Relaxed structures: I4/m Ba2CaWO6(001) on P42/nmc HfO2(001)

2 cells of Ba2CaWO6(001) on 5 of HfO2(001), with [1-10] along [120]; the film is strained by −4.9% and −4.9% in the plane and +4.0% along its normal. The learned potential PET-MAD placed the film on the substrate, for up to three pairs of terminations. DFT then relaxed up to 6 Å on each side of the interface, with the rest of the substrate held and the rest of the film rigid, and the same atoms of each slab alone.

The interface (20 Ba, 10 Ca, 35 Hf, 130 O and 10 W atoms), relaxed in r2SCAN+rVV10:
205
Lattice="3.5642 7.1284 0 -7.1284 3.5642 0 0 0 53.76" pbc="T T F"
O -5.373 3.572 7.043
O -1.809 3.572 7.043
O 1.755 3.572 7.043
O -1.809 7.136 7.043
O 1.755 7.136 7.043
Hf -1.805 1.789 7.987
Hf -5.369 5.354 7.987
Hf -1.805 5.354 7.987
Hf 1.76 5.354 7.987
Hf -1.805 8.918 7.987
O -0.022 1.791 8.92
O -3.586 5.355 8.92
O -0.022 5.355 8.92
O -3.586 8.92 8.92
O -0.022 8.92 8.92
O -5.367 3.571 9.652
O -1.803 3.571 9.652
O 1.761 3.571 9.652
O -1.803 7.135 9.652
O 1.761 7.135 9.652
Hf -3.588 3.565 10.625
Hf -0.024 3.565 10.625
Hf -3.588 7.129 10.625
Hf -0.024 7.129 10.625
Hf 3.541 7.129 10.625
O -0.004 1.783 11.623
O -3.569 5.347 11.623
O -0.004 5.347 11.623
O -3.569 8.911 11.623
O -0.004 8.911 11.623
O -5.345 3.564 12.221
O -1.78 3.564 12.221
O -5.345 7.129 12.221
O -1.78 7.129 12.221
O 1.784 7.129 12.221
Hf -1.782 1.782 13.235
Hf -5.346 5.346 13.235
Hf -1.782 5.346 13.235
Hf 1.782 5.346 13.235
Hf -1.782 8.911 13.235
O -3.564 1.782 14.273
O 0 1.782 14.273
O -3.564 5.346 14.273
O 0 5.346 14.273
O -3.564 8.911 14.273
O -5.346 3.564 14.773
O -1.782 3.564 14.773
O 1.782 3.564 14.773
O -1.782 7.128 14.773
O 1.782 7.128 14.773
Hf 0 0 15.811
Hf -3.564 3.564 15.811
Hf 0 3.564 15.811
Hf -3.564 7.128 15.811
Hf 0 7.128 15.811
O -3.564 1.782 16.849
O 0 1.782 16.849
O -3.564 5.346 16.849
O 0 5.346 16.849
O -3.564 8.911 16.849
O -5.346 3.564 17.349
O -1.782 3.564 17.349
O 1.782 3.564 17.349
O -1.782 7.128 17.349
O 1.782 7.128 17.349
Hf -1.782 1.782 18.387
Hf -5.346 5.346 18.387
Hf -1.782 5.346 18.387
Hf 1.782 5.346 18.387
Hf -1.782 8.911 18.387
O -0.004 8.753 19.346
O 0.013 1.786 19.393
O -3.574 5.338 19.438
O -0.002 5.316 19.374
O -3.561 8.888 19.431
O -1.826 3.538 19.926
O 1.817 7.097 19.929
O -5.299 3.555 20.025
O -1.794 7.093 20.02
O -5.328 7.12 20.101
Hf -0.011 0.048 20.946
Hf -0.082 3.534 20.939
Hf 0.019 7.14 20.95
Hf -3.531 3.771 21.069
Hf -3.551 7.238 21.071
O -0.007 1.784 21.93
O -3.418 1.861 21.872
O 0.084 5.29 21.881
O -3.243 9.032 22.034
O -3.269 5.5 22.062
O -1.674 3.567 22.613
O 1.915 7.057 22.562
O -1.404 7.164 22.7
O -5.031 3.849 22.787
O -4.874 7.276 22.982
Hf -1.437 9.059 23.381
Hf -1.331 5.328 23.5
Hf -1.587 1.718 23.585
Hf -4.955 5.558 23.947
Hf 2.263 5.568 23.912
O 0.183 2.206 24.434
O -3.438 1.975 24.575
O 0.338 5.174 24.578
O -2.953 9.018 24.701
O -2.926 5.19 24.765
O 2.093 7.316 25.078
O -4.82 6.086 25.949
Ca 0.344 3.549 26.32
Ca -1.556 8.89 26.543
W -3.252 5.292 26.831
O 2.094 5.367 26.789
O -1.635 4.442 26.956
W 1.926 7.181 26.983
O -0.485 1.456 27.147
O -4.314 3.764 27.065
O -2.611 6.999 27.132
O 0.247 7.743 27.163
O -3.451 5.348 28.821
O 2.099 6.945 28.889
Ba -2.452 2.71 29.016
Ba -5.969 4.471 29.145
Ba -0.743 6.169 29.099
Ba -4.185 7.962 29.129
O 0.289 3.57 29.302
O -1.595 8.949 29.303
W 0.227 3.552 31.244
O -1.614 4.007 31.191
O -2.011 7.061 31.244
O 0.281 8.443 31.205
W -1.549 8.905 31.242
O -0.253 1.724 31.27
O -4.646 3.603 31.305
Ca -3.336 5.332 31.299
O 0.668 5.386 31.292
O -5.073 6.634 31.277
Ca 2.006 7.105 31.277
O -3.386 9.356 31.283
O 0.222 3.548 33.221
O -1.561 8.895 33.221
Ba -2.449 2.656 33.438
Ba -6.014 4.437 33.436
Ba -0.667 6.219 33.436
Ba -4.231 8.002 33.438
O -3.339 5.33 33.655
O 2.007 7.112 33.655
O -1.032 1.788 35.62
O -3.866 3.526 35.619
Ca 0.224 3.548 35.612
O -1.537 4.802 35.616
W -3.341 5.33 35.615
O 1.48 5.308 35.619
O -5.147 5.855 35.612
O -2.814 7.134 35.62
W 2.006 7.112 35.615
O 0.2 7.637 35.612
Ca -1.558 8.894 35.612
O -3.319 10.149 35.616
O -3.343 5.33 37.578
O 2.004 7.112 37.578
Ba -2.449 2.655 37.793
Ba -6.013 4.438 37.795
Ba -0.667 6.22 37.795
Ba -4.231 8.002 37.793
O 0.225 3.548 38.012
O -1.557 8.895 38.012
O -0.302 1.744 39.976
W 0.223 3.548 39.973
O -4.596 3.57 39.977
O -1.582 4.073 39.969
Ca -3.34 5.33 39.969
O 0.75 5.352 39.977
O -5.101 6.585 39.973
O -2.084 7.09 39.976
Ca 2.006 7.112 39.969
O 0.245 8.367 39.973
W -1.559 8.894 39.973
O -3.364 9.419 39.969
O 0.222 3.547 41.925
O -1.56 8.894 41.925
Ba -2.448 2.657 42.13
Ba -6.011 4.44 42.13
Ba -0.665 6.222 42.13
Ba -4.23 8.003 42.13
O -3.338 5.331 42.382
O 2.009 7.113 42.382
O -1.165 1.836 44.343
O -3.734 3.482 44.344
O -1.49 4.937 44.345
W -3.338 5.332 44.344
O 1.613 5.265 44.344
O -5.19 5.728 44.339
W 2.008 7.114 44.344
O -2.947 7.183 44.343
O 0.156 7.51 44.339
O -3.272 10.283 44.345
Ca 0.225 3.55 44.402
Ca -1.558 8.896 44.402
O -3.344 5.332 46.303
O 2.002 7.114 46.303
Ba -2.448 2.66 46.477
Ba -6.011 4.45 46.475
Ba -0.665 6.232 46.475
Ba -4.23 8.007 46.477
O 0.226 3.53 46.703
O -1.556 8.877 46.703

The strained slab of I4/m Ba2CaWO6(001) alone (20 Ba, 10 Ca, 60 O and 10 W atoms), relaxed in r2SCAN+rVV10:
100
Lattice="3.5642 7.1284 0 -7.1284 3.5642 0 0 0 33.6" pbc="T T F"
O -1.845 4.597 6.586
O -4.824 6.061 6.596
O 0.523 7.843 6.596
O -3.626 9.943 6.591
Ca 0.23 3.547 6.814
Ca -1.551 8.893 6.815
W -3.332 5.328 7.317
W 2.014 7.11 7.318
O -0.719 1.672 7.526
O -4.164 3.638 7.527
O 1.181 5.42 7.527
O -2.5 7.018 7.526
O -3.329 5.327 9.224
O 2.016 7.109 9.224
Ba -2.442 2.654 9.392
Ba -6.005 4.439 9.399
Ba -0.659 6.22 9.401
Ba -4.224 8 9.39
O 0.231 3.546 9.622
O -1.551 8.892 9.622
O -1.608 3.996 11.548
O -5.058 6.658 11.548
O 0.288 8.44 11.549
O -3.39 9.342 11.548
O -0.217 1.709 11.598
W 0.231 3.546 11.558
O -4.665 3.6 11.597
Ca -3.332 5.328 11.626
O 0.681 5.383 11.597
O -1.999 7.055 11.598
Ca 2.014 7.11 11.626
W -1.551 8.892 11.558
O 0.23 3.547 13.54
O -1.552 8.893 13.54
Ba -2.441 2.655 13.757
Ba -6.005 4.436 13.755
Ba -0.659 6.218 13.755
Ba -4.223 8.001 13.757
O -3.331 5.329 13.975
O 2.015 7.111 13.975
O -1.024 1.786 15.94
O -3.858 3.524 15.939
Ca 0.232 3.547 15.931
O -1.529 4.801 15.935
W -3.333 5.328 15.935
O 1.489 5.307 15.939
O -5.138 5.854 15.932
O -2.806 7.133 15.94
W 2.014 7.111 15.935
O 0.208 7.636 15.932
Ca -1.55 8.893 15.931
O -3.311 10.147 15.935
O -3.334 5.329 17.897
O 2.012 7.111 17.897
Ba -2.441 2.654 18.112
Ba -6.005 4.437 18.114
Ba -0.659 6.219 18.114
Ba -4.223 8 18.112
O 0.233 3.547 18.332
O -1.549 8.893 18.332
O -0.293 1.742 20.296
W 0.232 3.546 20.292
O -4.588 3.568 20.297
O -1.574 4.072 20.289
Ca -3.332 5.329 20.288
O 0.758 5.351 20.297
O -5.093 6.583 20.292
O -2.075 7.089 20.296
Ca 2.014 7.111 20.288
O 0.253 8.365 20.292
W -1.55 8.893 20.292
O -3.356 9.418 20.289
O 0.23 3.546 22.245
O -1.552 8.892 22.245
Ba -2.439 2.656 22.449
Ba -6.003 4.439 22.45
Ba -0.657 6.221 22.45
Ba -4.222 8.002 22.449
O -3.33 5.329 22.702
O 2.017 7.112 22.702
O -1.157 1.835 24.663
O -3.726 3.481 24.663
Ca 0.233 3.548 24.722
O -1.482 4.935 24.665
W -3.33 5.331 24.663
O 1.621 5.263 24.663
O -5.182 5.726 24.658
W 2.016 7.113 24.663
O -2.939 7.181 24.663
O 0.164 7.508 24.658
Ca -1.549 8.895 24.722
O -3.264 10.282 24.665
O -3.336 5.331 26.623
O 2.01 7.113 26.623
Ba -2.44 2.659 26.796
Ba -6.003 4.448 26.795
Ba -0.657 6.23 26.795
Ba -4.222 8.005 26.796
O 0.234 3.529 27.022
O -1.548 8.875 27.022

The interface (20 Ba, 10 Ca, 35 Hf, 130 O and 10 W atoms), relaxed in r2SCAN+rVV10:
205
Lattice="3.5642 7.1284 0 -7.1284 3.5642 0 0 0 53.76" pbc="T T F"
O -5.373 3.572 6.668
O -1.809 3.572 6.668
O 1.755 3.572 6.668
O -1.809 7.136 6.668
O 1.755 7.136 6.668
Hf -1.805 1.789 7.612
Hf -5.369 5.354 7.612
Hf -1.805 5.354 7.612
Hf 1.76 5.354 7.612
Hf -1.805 8.918 7.612
O -0.022 1.791 8.545
O -3.586 5.355 8.545
O -0.022 5.355 8.545
O -3.586 8.92 8.545
O -0.022 8.92 8.545
O -5.367 3.571 9.277
O -1.803 3.571 9.277
O 1.761 3.571 9.277
O -1.803 7.135 9.277
O 1.761 7.135 9.277
Hf -3.588 3.565 10.25
Hf -0.024 3.565 10.25
Hf -3.588 7.129 10.25
Hf -0.024 7.129 10.25
Hf 3.541 7.129 10.25
O -0.004 1.783 11.249
O -3.569 5.347 11.249
O -0.004 5.347 11.249
O -3.569 8.911 11.249
O -0.004 8.911 11.249
O -5.345 3.564 11.846
O -1.78 3.564 11.846
O -5.345 7.129 11.846
O -1.78 7.129 11.846
O 1.784 7.129 11.846
Hf -1.782 1.782 12.86
Hf -5.346 5.346 12.86
Hf -1.782 5.346 12.86
Hf 1.782 5.346 12.86
Hf -1.782 8.911 12.86
O -3.564 1.782 13.898
O 0 1.782 13.898
O -3.564 5.346 13.898
O 0 5.346 13.898
O -3.564 8.911 13.898
O -5.346 3.564 14.398
O -1.782 3.564 14.398
O 1.782 3.564 14.398
O -1.782 7.128 14.398
O 1.782 7.128 14.398
Hf 0 0 15.436
Hf -3.564 3.564 15.436
Hf 0 3.564 15.436
Hf -3.564 7.128 15.436
Hf 0 7.128 15.436
O -3.564 1.782 16.474
O 0 1.782 16.474
O -3.564 5.346 16.474
O 0 5.346 16.474
O -3.564 8.911 16.474
O -5.346 3.564 16.974
O -1.782 3.564 16.974
O 1.782 3.564 16.974
O -1.782 7.128 16.974
O 1.782 7.128 16.974
Hf -1.782 1.782 18.012
Hf -5.346 5.346 18.012
Hf -1.782 5.346 18.012
Hf 1.782 5.346 18.012
Hf -1.782 8.911 18.012
O -3.561 1.822 19.018
O 0.005 1.777 19.037
O -3.572 5.349 19.012
O 0.005 5.422 19.009
O -3.567 8.914 19.032
O -1.754 3.596 19.565
O -1.792 7.143 19.559
O 1.766 7.138 19.615
O 1.756 3.542 19.692
O -5.375 3.599 19.694
Hf -3.515 3.616 20.57
Hf -3.528 7.097 20.577
Hf -0.02 7.096 20.614
Hf 3.526 7.139 20.643
Hf -0.032 3.437 20.679
O -3.539 5.366 21.539
O -0.481 1.713 21.552
O -0.091 5.262 21.56
O -3.777 8.875 21.611
O -0.259 8.98 21.553
O -1.983 3.568 22.242
O -1.853 7.148 22.208
O 1.413 7.071 22.329
O 1.463 3.336 22.615
O -5.708 3.715 22.61
Hf -2.16 1.782 23.137
Hf -1.87 5.354 23.134
Hf 1.623 5.237 23.183
Hf -2.036 8.937 23.164
Hf -5.631 5.282 23.951
O -0.106 5.25 24.21
O -3.479 5.455 24.213
O -3.748 8.836 24.219
O -0.34 8.996 24.228
O -0.61 1.773 24.294
O -5.606 5.118 25.887
Ba -1.544 0.776 26.811
Ba -3.183 6.196 26.838
O -0.548 7.035 26.817
Ba 0.211 4.538 26.867
Ba -1.383 9.588 26.853
O -2.347 3.466 27.079
O -4.214 8.81 27.116
O 3.41 7.12 28.945
O -2.77 1.628 29.049
O -0.494 3.032 28.959
W -2.349 3.468 29.005
O -4.204 3.894 28.968
O -4.569 6.965 29.011
W -4.153 8.825 29.015
Ca -5.911 5.248 29.112
O -1.92 5.305 29.055
O 1.139 5.686 29.128
Ca -0.582 7.049 29.076
O -2.309 8.408 29.066
O -2.349 3.467 30.983
O -4.125 8.836 31.007
Ba -1.471 0.779 31.23
Ba -5.019 2.576 31.242
Ba 0.309 4.359 31.242
Ba -3.238 6.16 31.236
O -5.917 5.248 31.431
O -0.576 7.039 31.457
O -0.595 2.213 33.403
O -6.443 3.448 33.409
Ca -2.353 3.47 33.402
O 1.737 3.492 33.41
O -4.114 4.725 33.406
O -1.097 5.23 33.409
W -5.918 5.252 33.406
O 1.232 6.507 33.406
W -0.572 7.034 33.406
O -2.378 7.559 33.403
Ca -4.135 8.816 33.402
O -0.045 8.838 33.41
O -5.92 5.253 35.368
O -0.574 7.035 35.368
Ba -1.462 0.796 35.585
Ba -5.027 2.577 35.583
Ba 0.32 4.359 35.583
Ba -3.244 6.142 35.585
O -2.352 3.47 35.802
O -4.135 8.817 35.802
O -2.879 1.666 37.766
O -0.55 2.942 37.763
W -2.354 3.47 37.763
O -4.16 3.995 37.76
Ca -5.918 5.252 37.759
O -1.827 5.274 37.767
O 1.187 5.777 37.76
O -4.661 7.012 37.766
Ca -0.571 7.034 37.759
O 3.519 7.056 37.767
O -2.332 8.289 37.763
W -4.136 8.816 37.763
O -2.356 3.47 39.725
O -4.138 8.817 39.725
Ba -1.462 0.795 39.94
Ba -5.026 2.578 39.942
Ba 0.32 4.36 39.942
Ba -3.244 6.142 39.94
O -5.917 5.253 40.159
O -0.57 7.035 40.159
O -0.625 2.143 42.094
O -6.375 3.417 42.148
Ca -2.354 3.469 42.071
O -4.085 4.796 42.097
O -1.029 5.199 42.148
W -5.918 5.252 42.144
O 1.261 6.578 42.097
W -0.571 7.034 42.144
O -2.407 7.489 42.094
Ca -4.136 8.815 42.071
O 1.665 3.525 42.151
O -0.118 8.871 42.151
O -5.92 5.251 44.073
O -0.574 7.033 44.073
Ba -1.461 0.798 44.298
Ba -5.025 2.58 44.311
Ba 0.321 4.362 44.311
Ba -3.243 6.145 44.298
O -2.352 3.47 44.483
O -4.134 8.816 44.483
O -0.659 2.639 46.176
O -4.044 4.305 46.177
O 1.302 6.088 46.177
O -2.441 7.986 46.176
W -2.352 3.472 46.391
W -4.134 8.818 46.391
Ca -5.917 5.251 46.882
Ca -0.57 7.034 46.882
O -3.084 1.981 47.111
O -1.62 4.96 47.117
O -4.866 7.327 47.111
O -3.402 10.306 47.117

The strained slab of I4/m Ba2CaWO6(001) alone (20 Ba, 10 Ca, 60 O and 10 W atoms), relaxed in r2SCAN+rVV10:
100
Lattice="3.5642 7.1284 0 -7.1284 3.5642 0 0 0 33.6" pbc="T T F"
O -5.91 5.219 6.589
O -0.563 7 6.589
Ba -1.44 0.805 6.802
Ba -5.017 2.596 6.806
Ba 0.327 4.377 6.805
Ba -3.221 6.152 6.803
O -2.344 3.483 6.98
O -4.128 8.829 6.98
O -2.732 1.623 8.934
O -0.489 3.085 8.935
W -2.341 3.475 8.938
O -4.194 3.865 8.947
Ca -5.905 5.257 8.885
O -1.951 5.328 8.945
O 1.153 5.647 8.948
O -4.514 6.969 8.934
Ca -0.558 7.039 8.885
O 3.396 7.109 8.944
O -2.271 8.431 8.933
W -4.124 8.822 8.937
O -2.339 3.471 10.899
O -4.12 8.817 10.899
Ba -1.451 0.798 11.151
Ba -5.017 2.58 11.153
Ba 0.332 4.363 11.154
Ba -3.234 6.145 11.152
O -5.907 5.256 11.35
O -0.561 7.039 11.35
O -0.585 2.216 13.306
O -6.432 3.451 13.313
Ca -2.342 3.473 13.305
O 1.748 3.495 13.314
O -4.103 4.727 13.309
O -1.086 5.233 13.313
W -5.907 5.255 13.309
O 1.243 6.509 13.309
W -0.561 7.037 13.309
O -2.367 7.562 13.306
Ca -4.125 8.819 13.305
O -0.034 8.841 13.314
O -5.909 5.255 15.271
O -0.563 7.037 15.271
Ba -1.451 0.799 15.489
Ba -5.016 2.58 15.486
Ba 0.331 4.362 15.486
Ba -3.233 6.145 15.489
O -2.342 3.473 15.706
O -4.124 8.819 15.706
O -2.868 1.669 17.67
O -0.539 2.945 17.666
W -2.343 3.473 17.666
O -4.149 3.998 17.663
Ca -5.907 5.255 17.663
O -1.816 5.277 17.671
O 1.197 5.78 17.663
O -4.65 7.015 17.67
Ca -0.56 7.037 17.663
O 3.53 7.059 17.671
O -2.321 8.292 17.666
W -4.125 8.819 17.666
O -2.345 3.473 19.628
O -4.127 8.82 19.628
Ba -1.452 0.798 19.843
Ba -5.016 2.581 19.846
Ba 0.331 4.363 19.846
Ba -3.234 6.144 19.843
O -5.906 5.255 20.063
O -0.56 7.037 20.063
O -0.614 2.146 21.997
Ca -2.343 3.472 21.974
O -4.074 4.799 22
W -5.907 5.255 22.047
O 1.272 6.581 22
W -0.56 7.037 22.047
O -2.396 7.492 21.997
Ca -4.125 8.818 21.974
O -6.364 3.419 22.051
O 1.675 3.528 22.054
O -1.018 5.201 22.051
O -0.107 8.874 22.054
O -5.909 5.254 23.977
O -0.563 7.036 23.977
Ba -1.45 0.801 24.201
Ba -5.014 2.583 24.215
Ba 0.332 4.365 24.215
Ba -3.232 6.148 24.201
O -2.341 3.473 24.386
O -4.123 8.819 24.386
O -0.648 2.642 26.08
O -4.033 4.308 26.081
O 1.313 6.09 26.081
O -2.43 7.989 26.08
W -2.341 3.474 26.294
W -4.123 8.821 26.294
Ca -5.906 5.254 26.785
Ca -0.56 7.036 26.785
O -3.073 1.984 27.015
O -1.609 4.963 27.021
O -4.855 7.33 27.015
O -3.391 10.309 27.021
